Relaxed structures: Pnma HfSi(001) on P4/mmm NbIr(100)

2 cells of HfSi(001) on 5 of NbIr(100), with [010] along [001]; the film is strained by +4.1% and +2.6% in the plane and −1.5% along its normal. The learned potential PET-MAD placed the film on the substrate, for up to three pairs of terminations. DFT then relaxed up to 6 Å on each side of the interface, with the rest of the substrate held and the rest of the film rigid, and the same atoms of each slab alone.

The interface (20 Hf, 25 Ir, 25 Nb and 20 Si atoms), relaxed in r2SCAN+rVV10:
90
Lattice="0 3.857 0 -14.2645 0 0 0 0 40.32" pbc="T T F"
Nb -11.412 0.002 7.392
Nb -8.559 0.002 7.392
Nb -5.706 0.002 7.392
Nb -2.853 0.002 7.392
Nb 0 0.002 7.392
Ir -12.838 1.928 8.59
Ir -9.985 1.928 8.59
Ir -7.132 1.928 8.59
Ir -4.279 1.928 8.59
Ir -1.426 1.928 8.59
Nb -11.412 0.001 10.111
Nb -8.559 0.001 10.111
Nb -5.706 0.001 10.111
Nb -2.853 0.001 10.111
Nb 0 0.001 10.111
Ir -12.838 1.928 11.524
Ir -9.985 1.928 11.524
Ir -7.132 1.928 11.524
Ir -4.279 1.928 11.524
Ir -1.426 1.928 11.524
Nb -11.412 0 12.945
Nb -8.559 0 12.945
Nb -5.706 0 12.945
Nb -2.853 0 12.945
Nb 0 0 12.945
Ir -12.838 1.929 14.371
Ir -9.985 1.929 14.371
Ir -7.132 1.929 14.371
Ir -4.279 1.929 14.371
Ir -1.426 1.929 14.371
Nb -11.417 0 15.757
Nb -8.544 0 15.824
Nb -5.689 0 15.802
Nb -2.854 0 15.81
Nb -0.022 0 15.806
Ir -12.852 1.928 17.121
Ir -9.954 1.928 17.227
Ir -7.117 1.928 17.249
Ir -4.269 1.928 17.239
Ir -1.442 1.928 17.289
Nb -11.377 3.856 18.539
Nb -8.5 3.856 18.727
Nb -5.681 3.856 18.688
Nb -0.082 3.856 18.749
Nb -2.87 3.856 18.761
Ir -12.787 1.927 19.753
Ir -10.018 1.927 20.14
Ir -7.126 1.928 20.146
Ir -4.226 1.928 20.072
Ir -1.417 1.928 20.212
Hf -11.91 3.856 21.528
Hf -5.248 3.856 21.722
Si -13.833 1.927 21.768
Hf -8.66 3.856 21.756
Si -3.05 1.927 22.183
Si -10.365 1.927 22.598
Si -7.02 1.927 22.562
Hf -0.997 3.856 22.772
Si -10.633 3.855 24.039
Si -3.431 3.855 23.965
Hf -12.656 1.926 24.136
Hf -5.228 1.927 24.339
Hf -8.946 1.927 25.108
Si -6.995 3.855 25.208
Hf -1.903 1.927 25.258
Si -14.222 3.855 25.265
Hf -11.606 0 26.622
Hf -4.474 0 26.622
Si -13.596 1.925 26.701
Si -6.463 1.925 26.701
Si -10.028 1.924 27.81
Si -2.896 1.924 27.81
Hf -8.04 0.001 27.889
Hf -0.907 0.001 27.889
Hf -12.586 1.925 29.214
Hf -5.454 1.925 29.214
Si -10.604 3.853 29.25
Si -3.471 3.853 29.25
Hf -8.996 1.924 30.415
Hf -1.864 1.924 30.415
Si -14.149 3.854 30.407
Si -7.016 3.854 30.407
Hf -11.55 3.855 31.767
Hf -4.418 3.855 31.767
Si -13.579 1.927 31.96
Si -6.447 1.927 31.96
Hf -8.256 3.856 32.85
Hf -1.124 3.856 32.85
Si -10.065 1.928 32.944
Si -2.932 1.928 32.944

The strained slab of Pnma HfSi(001) alone (20 Hf and 20 Si atoms), relaxed in r2SCAN+rVV10:
40
Lattice="0 3.857 0 -14.2645 0 0 0 0 25.6" pbc="T T F"
Si -13.602 1.923 7.1
Si -6.47 1.923 7.1
Hf -11.817 3.851 7.201
Hf -4.684 3.851 7.201
Si -10.023 1.923 8.086
Si -2.89 1.923 8.086
Hf -7.949 3.851 8.301
Hf -0.816 3.851 8.301
Hf -12.505 1.922 9.646
Hf -5.373 1.923 9.646
Si -10.551 3.851 9.66
Si -3.419 3.851 9.66
Hf -8.983 1.922 10.809
Hf -1.851 1.923 10.809
Si -14.153 3.851 10.791
Si -7.021 3.851 10.791
Si -13.56 1.921 12.246
Si -6.428 1.921 12.246
Hf -11.571 3.853 12.168
Hf -4.439 3.853 12.168
Si -9.993 1.92 13.356
Si -2.861 1.92 13.356
Hf -8.004 3.855 13.435
Hf -0.872 3.855 13.435
Hf -12.551 1.921 14.76
Hf -5.419 1.921 14.76
Si -10.568 3.85 14.795
Si -3.436 3.85 14.795
Hf -8.961 1.921 15.96
Hf -1.829 1.921 15.96
Si -14.114 3.85 15.953
Si -6.981 3.85 15.953
Hf -11.515 3.851 17.313
Hf -4.383 3.851 17.313
Si -13.544 1.923 17.506
Si -6.411 1.923 17.506
Hf -8.221 3.852 18.396
Hf -1.089 3.852 18.396
Si -10.029 1.924 18.49
Si -2.897 1.924 18.49

The interface (20 Hf, 25 Ir, 25 Nb and 20 Si atoms), relaxed in r2SCAN+rVV10:
90
Lattice="0 3.857 0 -14.2645 0 0 0 0 40.32" pbc="T T F"
Ir -12.834 1.931 7.196
Ir -9.981 1.931 7.196
Ir -7.128 1.931 7.196
Ir -4.275 1.931 7.196
Ir -1.422 1.931 7.196
Nb -11.411 0.006 8.352
Nb -8.558 0.006 8.352
Nb -5.705 0.006 8.352
Nb -2.852 0.006 8.352
Nb 0.001 0.006 8.352
Ir -12.837 1.929 9.902
Ir -9.984 1.929 9.902
Ir -7.131 1.929 9.902
Ir -4.278 1.929 9.902
Ir -1.426 1.929 9.902
Nb -11.414 0.003 11.326
Nb -8.561 0.003 11.326
Nb -5.708 0.003 11.326
Nb -2.855 0.003 11.326
Nb -0.002 0.003 11.326
Ir -12.838 1.929 12.759
Ir -9.985 1.929 12.759
Ir -7.132 1.929 12.759
Ir -4.279 1.929 12.759
Ir -1.426 1.929 12.759
Nb -11.412 0 14.186
Nb -8.559 0 14.186
Nb -5.706 0 14.186
Nb -2.853 0 14.186
Nb 0 0 14.186
Ir -12.861 1.929 15.6
Ir -10.001 1.929 15.553
Ir -7.101 1.929 15.624
Ir -4.309 1.929 15.597
Ir -1.414 1.929 15.582
Nb -11.432 0.001 16.943
Nb -8.517 0 16.89
Nb -2.857 0 16.888
Nb -0.034 0 17.04
Nb -5.678 0 17.15
Ir -9.986 1.929 18.356
Ir -12.821 1.929 18.473
Ir -4.345 1.929 18.493
Ir -1.392 1.929 18.535
Ir -7.103 1.929 18.619
Nb -8.613 0 19.578
Nb -2.886 0 19.568
Nb -11.374 3.857 19.797
Nb -14.015 0.001 19.996
Nb -5.709 0.001 20.314
Hf -8.174 1.929 21.712
Hf -1.425 1.929 21.708
Si -10.11 0.001 21.93
Si -3.344 0.001 21.963
Si -13.966 0.001 22.69
Hf -11.945 1.93 22.701
Si -6.682 0.001 22.849
Hf -4.806 1.93 22.94
Si -0.218 1.93 24.249
Hf -9.206 0.001 24.331
Hf -2.162 0.001 24.322
Si -7.279 1.929 24.324
Si -10.925 1.929 25.329
Hf -12.888 0.001 25.407
Si -3.772 1.929 25.426
Hf -5.729 0.001 25.505
Hf -8.343 1.931 26.795
Hf -1.211 1.931 26.795
Si -10.332 0 26.874
Si -3.2 0 26.874
Si -13.897 3.855 27.983
Si -6.765 3.855 27.983
Hf -11.908 1.933 28.062
Hf -4.776 1.933 28.062
Si -7.34 1.928 29.423
Si -0.208 1.928 29.423
Hf -9.323 3.856 29.387
Hf -2.191 3.856 29.387
Si -10.885 1.929 30.58
Si -3.753 1.929 30.58
Hf -12.865 3.856 30.588
Hf -5.733 3.856 30.588
Hf -8.287 1.929 31.941
Hf -1.155 1.929 31.941
Si -10.316 0.001 32.133
Si -3.183 0.001 32.133
Hf -12.125 1.93 33.023
Hf -4.993 1.93 33.023
Si -13.933 0.002 33.117
Si -6.801 0.002 33.117
